Relaxed structures: P-6m2 WC(10-10) on Pm-3m BaSnO3(100)

2 cells of WC(10-10) on 1 of BaSnO3(100), with [1-21-3] along [010]; the film is strained by +2.9% and +0.4% in the plane and −1.0% along its normal. The learned potential PET-MAD placed the film on the substrate, for up to three pairs of terminations. DFT then relaxed up to 6 Å on each side of the interface, with the rest of the substrate held and the rest of the film rigid, and the same atoms of each slab alone.

The interface (5 Ba, 10 C, 15 O, 5 Sn and 10 W atoms), relaxed in r2SCAN+rVV10:
45
Lattice="4.1233 0 0 0 4.1233 0 0 0 44.8" pbc="T T F"
O 2.059 2.06 6.883
Ba 0.001 4.122 7.007
O 0 2.06 8.943
Sn 2.061 2.059 8.922
O 2.062 4.122 8.943
O 2.061 2.062 10.992
Ba 4.121 4.12 11.021
O 2.062 0 13.056
O 0 2.062 13.056
Sn 2.062 2.062 13.056
Ba 0 0 15.117
O 2.062 2.062 15.117
O 2.062 0 17.179
O 0 2.062 17.179
Sn 2.062 2.062 17.179
Ba 0 0 19.241
O 2.062 2.062 19.241
O 2.062 0 21.311
O 0 2.062 21.311
Sn 2.062 2.062 21.293
O 2.062 2.062 23.343
Ba 0.001 0 23.417
Sn 2.063 2.062 25.366
O 2.063 0 25.495
O 0.001 2.062 25.499
C 2.063 2.062 27.469
C 0.002 0.001 27.587
W 2.063 0.001 28.051
W 0.002 2.062 28.05
C 3.088 1.036 29.759
C 1.038 3.087 29.759
W 1.035 1.034 30.581
W 3.092 3.091 30.581
C 2.064 2.061 32.248
C 0.002 4.122 32.248
W 2.062 0.002 33.076
W 0 2.063 33.076
C 3.09 1.031 34.734
C 1.029 3.092 34.734
W 1.03 1.034 35.58
W 3.092 3.095 35.58
C 4.121 0.003 37.282
C 2.059 2.064 37.282
W 2.061 0.004 37.978
W 4.122 2.065 37.978

The strained slab of P-6m2 WC(10-10) alone (10 C and 10 W atoms), relaxed in r2SCAN+rVV10:
20
Lattice="4.1233 0 0 0 4.1233 0 0 0 24" pbc="T T F"
C 0.003 0.003 6.755
C 2.064 2.064 6.755
W 2.064 0.003 7.327
W 0.003 2.064 7.327
C 3.095 1.033 9.037
C 1.033 3.095 9.037
W 1.033 1.033 9.851
W 3.095 3.095 9.851
C 0.003 0.001 11.522
C 2.065 2.063 11.522
W 2.063 0.004 12.349
W 0.001 2.065 12.349
C 3.091 1.032 14.007
C 1.029 3.094 14.007
W 1.031 1.036 14.853
W 3.092 3.097 14.853
C 4.122 0.004 16.555
C 2.06 2.066 16.555
W 2.062 0.006 17.251
W 0 2.067 17.251

The interface (5 Ba, 10 C, 15 O, 5 Sn and 10 W atoms), relaxed in r2SCAN+rVV10:
45
Lattice="4.1233 0 0 0 4.1233 0 0 0 46.08" pbc="T T F"
Sn 2.06 2.06 7.116
O 4.122 2.059 7.098
O 2.064 4.122 7.098
O 2.062 2.061 9.143
Ba 4.122 4.12 9.089
O 0.001 2.061 11.199
Sn 2.062 2.06 11.204
O 2.064 4.122 11.199
Ba 0 0 13.259
O 2.062 2.062 13.259
O 2.062 0 15.321
O 0 2.062 15.321
Sn 2.062 2.062 15.321
Ba 0 0 17.382
O 2.062 2.062 17.382
O 2.062 0 19.444
O 0 2.062 19.444
Sn 2.062 2.062 19.444
Ba 0.003 0.003 21.494
O 2.065 2.065 21.509
O 2.068 0.006 23.56
O 0.006 2.068 23.56
Sn 2.067 2.067 23.588
Ba 0.001 0.003 25.521
O 2.076 2.074 25.637
C 2.153 0.1 28.405
C 0.09 2.163 28.405
W 0.092 0.102 29.027
W 2.153 2.163 28.972
C 1.126 1.136 30.71
C 3.181 3.191 30.711
W 3.184 1.134 31.527
W 1.124 3.194 31.527
C 2.155 0.101 33.199
C 0.093 2.163 33.199
W 0.091 0.104 34.026
W 2.153 2.166 34.026
C 1.119 1.133 35.685
C 3.181 3.194 35.685
W 3.182 1.136 36.53
W 1.121 3.197 36.53
C 2.15 0.105 38.232
C 0.088 2.166 38.232
W 0.09 0.106 38.928
W 2.151 2.167 38.928
